Relaxed crystal structures

Ta5Si3O (P63/mcm), relaxed in r2SCAN:
{"group": "P6_3/mcm", "cell": {"a": 7.5, "c": 5.287}, "sites": [["Ta", "4d", "1/3", "2/3", 0], ["Ta", "6g", 0.2474, 0, 0.25], ["Si", "6g", 0.5985, 0, 0.25], ["O", "2b", 0, 0, 0]]}

Ta5Si3F (P63/mcm), relaxed in r2SCAN:
{"group": "P6_3/mcm", "cell": {"a": 7.646, "c": 5.265}, "sites": [["Ta", "4d", "1/3", "2/3", 0], ["Ta", "6g", 0.2711, 0, 0.25], ["Si", "6g", 0.6109, 0, 0.25], ["F", "2b", 0, 0, 0]]}
